Relaxed structures from a DFT study of interstitial H in amorphous In-Zn oxide (In:Zn = 5:1)

They can include metastable forms and reference structures, such as a clean host or a free molecule. Learned potentials proposed many of the starting structures, and made any amorphous part.

A periodic cell (HIn60O102Zn12, charge -1), relaxed in HSE06:
175
Lattice="13.2382 0 0 0 13.2382 0 0 0 13.2382" pbc="T T T"
O 3.802 11.64 0.015
O 7.368 1.965 0.18
In 11.103 1.722 0.316
Zn 7.25 8.064 0.333
In 9.507 10.293 0.282
In 13.092 12.14 0.257
O 12.586 8.48 0.513
Zn 7.966 0.062 0.583
O 5.833 6.675 0.597
In 5.365 1.862 0.708
In 2.436 10.295 0.806
In 5.704 10.973 0.764
O 10.237 3.456 1.041
O 2.563 5.966 1.048
In 3.952 7.537 1.026
O 11.224 11.339 1.021
O 10.717 6.136 1.073
O 1.357 3.319 1.164
O 6.058 12.996 1.27
In 3.319 4.167 1.374
In 0.692 7.047 1.45
O 12.423 0.666 1.564
O 9.498 0.763 1.592
O 2.133 8.467 1.607
O 7.742 10.808 1.582
In 1.349 1.354 1.687
O 7.884 4.763 1.72
O 4.466 9.635 1.678
O 0.826 11.096 1.876
O 3.654 2.141 1.958
In 8.391 2.733 2.118
Zn 9.685 7.265 2.227
O 10.1 9.171 2.169
In 12.16 9.7 2.173
O 7.784 7.786 2.309
O 13.147 5.469 2.45
In 11.196 4.602 2.554
In 6.511 6.067 2.587
In 10.909 12.773 2.669
O 6.412 2.069 2.813
O 4.797 7.333 3.069
O 4.547 4.687 3.184
In 8.298 9.685 3.248
In 6.079 13.228 3.332
O 1.495 0.365 3.438
O 12.894 8.175 3.503
O 12.452 3.268 3.702
O 9.672 3.4 3.749
O 12.107 11.319 3.654
O 10.259 6.141 3.784
In 4.583 9.359 3.77
In 4.43 2.733 3.87
In 1.027 11.548 3.931
In 0.75 4.594 4.128
O 5.031 11.452 4.125
O 2.598 9.933 4.22
O 10.263 0.469 4.382
O 9.477 10.894 4.48
O 4.541 0.793 4.565
In 4.046 6.183 4.649
O 1.973 6.396 4.629
O 6.694 9.417 4.575
O 2.286 3.196 4.73
O 6.888 5.872 4.797
Zn 11.693 7.062 4.762
In 1.271 8.475 4.786
In 11.143 2.246 4.893
In 8.924 4.968 4.97
O 7.2 13.068 5.091
In 1.421 1.255 5.349
Zn 3.711 12.359 5.318
In 11.339 10.304 5.392
Zn 6.629 7.714 5.637
O 4.543 8.025 5.644
O 0.225 10.181 5.558
O 12.892 5.671 5.712
O 1.871 12.37 5.713
In 9.229 12.545 5.735
O 12.697 1.16 5.85
O 5.067 3.081 5.937
O 10.919 8.388 5.929
In 6.318 11.102 5.851
O 7.942 3.385 5.986
In 5.814 1.099 6.273
Zn 6.402 4.472 6.333
O 3.7 5.491 6.696
O 9.936 5.54 6.675
In 1.58 6.005 6.823
O 10.911 2.893 6.913
In 3.213 3.419 6.935
O 4.969 12.466 6.888
O 2.773 1.425 7.005
O 7.867 7.977 7.02
O 1.628 8.067 6.961
O 11.143 11.714 6.987
O 8.011 11.321 7.087
In 0.875 11.203 7.246
O 1.182 4.036 7.33
In 11.798 4.771 7.302
O 9.534 0.636 7.396
In 3.675 8.782 7.415
In 9.845 7.45 7.517
O 5.505 9.895 7.502
In 11.753 0.633 7.632
In 8.857 2.633 7.621
O 6.911 1.328 7.958
O 6.469 5.183 8.086
O 2.667 10.565 8.224
O 0.383 12.988 8.201
O 11.847 6.783 8.297
In 7.539 9.553 8.283
O 12.99 9.96 8.513
In 8.045 12.843 8.62
In 2.263 0.541 8.788
In 4.64 5.694 8.837
In 0.219 7.979 8.758
In 4.712 11.442 8.828
O 9.655 9.153 8.875
In 11.076 10.655 8.905
O 3.509 3.929 9.096
O 4.092 7.655 9.069
O 1.434 6.215 9.218
O 12.298 4.26 9.33
In 1.221 4.071 9.439
O 8.948 3.43 9.528
O 9.262 6.507 9.511
O 6.735 11.416 9.532
O 4.2 0.119 9.623
Zn 5.815 1.22 9.646
O 11.521 1.22 9.677
O 9.579 11.87 9.675
In 7.658 5.254 9.79
O 1.514 2.052 10.045
Zn 11.214 6.066 10.072
O 7.212 8.786 10.216
O 7.739 0.668 10.445
O 5.883 2.953 10.449
In 10.938 3.178 10.531
O 4.121 10.266 10.503
In 2.041 10.39 10.454
O 1.707 12.524 10.492
O 1.049 8.549 10.62
O 5.757 6.143 10.654
In 5.142 8.366 10.847
In 9.306 8.152 10.864
In 0.047 0.895 10.968
O 11.691 10.572 10.985
In 9.897 0.03 11.093
O 11.404 7.794 11.12
In 3.951 3.255 11.169
In 1.985 6.726 11.292
In 7.6 10.684 11.258
H 11.802 11.47 11.33
In 7.751 2.51 11.402
O 2.142 4.484 11.418
O 10.798 4.965 11.662
O 7.731 4.559 11.836
O 9.815 1.943 11.882
Zn 12.792 9.206 11.886
In 3.099 13.033 11.958
O 12.547 2.631 12.111
O 3.578 7.733 12.126
O 11.838 13.077 12.055
O 4.169 1.462 12.242
O 1.064 10.625 12.418
Zn 5.993 5.327 12.452
O 8.655 12.119 12.457
O 0.325 6.189 12.604
O 8.661 7.191 12.609
O 6.297 9.571 12.565
In 0.508 4.16 12.77
Zn 11.641 6.845 12.788
O 1.34 0.396 13.046
O 4.76 3.915 13.096
In 9.229 5.164 13.161

A periodic cell (In60O102Zn12), relaxed in r2SCAN:
174
Lattice="13.2382 0 0 0 13.2382 0 0 0 13.2382" pbc="T T T"
In 9.28 4.848 0
O 3.757 11.711 0.064
O 7.424 1.943 0.157
In 9.729 10.225 0.226
In 11.164 1.612 0.304
In 13.087 12.157 0.265
Zn 8.005 0.035 0.498
Zn 7.291 8.365 0.487
O 12.478 8.431 0.512
O 6.012 6.814 0.556
In 5.42 1.894 0.699
In 2.401 10.303 0.74
In 5.664 10.984 0.719
O 2.592 5.979 0.949
O 10.616 6.112 0.958
In 4.012 7.546 1.008
O 10.317 3.335 1.099
O 11.261 11.339 1.075
O 1.374 3.31 1.246
O 6.166 12.947 1.261
In 3.34 4.175 1.35
In 0.68 7.057 1.435
O 7.686 10.388 1.398
O 2.134 8.466 1.515
O 12.468 0.628 1.635
O 9.496 0.672 1.578
In 1.429 1.314 1.687
O 7.901 4.643 1.729
O 4.46 9.629 1.652
O 3.685 2.124 1.93
O 0.814 11.066 1.889
In 8.426 2.607 2.2
Zn 9.765 7.268 2.212
O 10.169 9.167 2.218
In 12.226 9.695 2.218
O 13.143 5.443 2.389
O 7.874 7.698 2.401
In 11.232 4.567 2.564
In 6.553 6.037 2.556
In 10.914 12.73 2.725
O 6.403 2.046 2.806
O 4.823 7.317 3.031
O 4.565 4.69 3.15
In 8.347 9.641 3.257
In 5.977 13.233 3.324
O 1.593 0.325 3.443
O 12.972 8.127 3.459
O 12.513 3.259 3.722
In 4.583 9.351 3.746
O 12.136 11.319 3.725
O 9.709 3.376 3.763
O 10.307 6.108 3.753
In 4.394 2.746 3.874
In 1.041 11.534 3.962
In 0.792 4.627 4.104
O 4.981 11.456 4.111
O 2.593 9.943 4.224
O 10.21 0.533 4.356
O 9.491 11.017 4.395
O 4.457 0.8 4.58
O 1.993 6.388 4.602
O 6.712 9.441 4.562
O 2.305 3.208 4.743
In 4.064 6.178 4.651
Zn 11.737 7.075 4.698
O 6.884 5.856 4.786
In 1.287 8.465 4.83
In 11.194 2.244 4.902
In 8.922 4.963 4.937
O 7.095 13.114 5.096
In 1.448 1.246 5.34
Zn 3.646 12.327 5.319
In 11.291 10.345 5.457
Zn 6.629 7.716 5.603
O 4.574 8.032 5.606
O 0.173 10.114 5.637
In 9.083 12.648 5.639
O 12.892 5.7 5.655
O 10.785 8.385 5.74
O 12.706 1.072 5.804
In 6.265 11.111 5.849
O 1.82 12.359 5.773
O 5.042 3.134 5.931
O 7.931 3.349 5.941
In 5.7 1.134 6.319
Zn 6.416 4.475 6.315
O 9.918 5.436 6.694
O 3.658 5.551 6.734
In 3.168 3.485 6.931
In 1.508 6.092 6.909
O 1.66 8.122 6.948
O 4.902 12.474 6.888
O 2.821 1.463 6.998
O 10.958 2.819 6.957
O 7.867 7.927 6.997
O 8.027 11.333 7.026
In 11.862 4.718 7.246
O 11.416 11.631 7.186
In 0.732 11.201 7.31
O 9.527 0.601 7.362
O 1.102 4.088 7.356
In 9.875 7.412 7.407
In 3.649 8.801 7.381
O 5.503 9.89 7.483
In 11.756 0.616 7.625
In 8.86 2.652 7.599
O 6.89 1.357 7.971
O 6.481 5.186 8.062
O 11.858 6.743 8.159
In 7.587 9.562 8.201
O 2.625 10.608 8.182
O 0.387 13.045 8.249
In 8.022 12.869 8.589
O 9.798 9.166 8.675
In 2.269 0.574 8.772
In 4.65 5.743 8.817
In 4.615 11.448 8.802
O 13.139 10.03 8.99
O 3.501 3.973 9.11
O 4.131 7.716 9.063
In 11.132 10.688 9.142
In 13.214 7.881 9.209
O 12.255 4.241 9.339
O 1.398 6.233 9.312
O 6.635 11.499 9.425
O 8.943 3.424 9.538
In 1.214 4.093 9.491
O 9.284 6.563 9.528
O 4.182 0.152 9.67
O 11.471 1.12 9.701
Zn 5.809 1.218 9.677
O 9.46 11.791 9.704
In 7.672 5.296 9.766
O 1.507 2.072 10.047
Zn 11.117 5.87 9.962
O 7.405 8.929 10.181
O 5.924 2.993 10.419
In 1.893 10.382 10.358
O 7.715 0.605 10.504
In 10.953 3.088 10.543
O 4.017 10.319 10.51
O 1.681 12.541 10.483
O 5.834 6.224 10.625
In 9.6 8.355 10.681
In 5.161 8.453 10.823
O 11.649 7.562 10.876
O 1.084 8.501 10.884
In 0.074 0.838 10.967
In 9.93 13.191 11.107
In 3.985 3.279 11.167
In 7.471 10.824 11.161
In 7.767 2.529 11.367
In 2.043 6.682 11.439
O 10.951 10.112 11.356
O 2.167 4.455 11.483
O 10.747 4.902 11.676
O 9.792 1.9 11.902
O 7.758 4.651 11.859
In 3.141 13.045 11.888
Zn 12.686 9.286 11.975
O 12.555 2.605 12.095
O 3.698 7.691 12.133
O 11.8 13.133 12.131
O 4.229 1.478 12.236
Zn 5.997 5.432 12.434
O 6.191 9.688 12.404
O 0.925 10.665 12.389
O 8.69 11.922 12.477
O 0.305 6.128 12.647
Zn 11.653 6.743 12.68
O 8.952 8.463 12.669
In 0.516 4.104 12.829
O 1.356 0.417 13.01
O 4.831 3.971 13.091
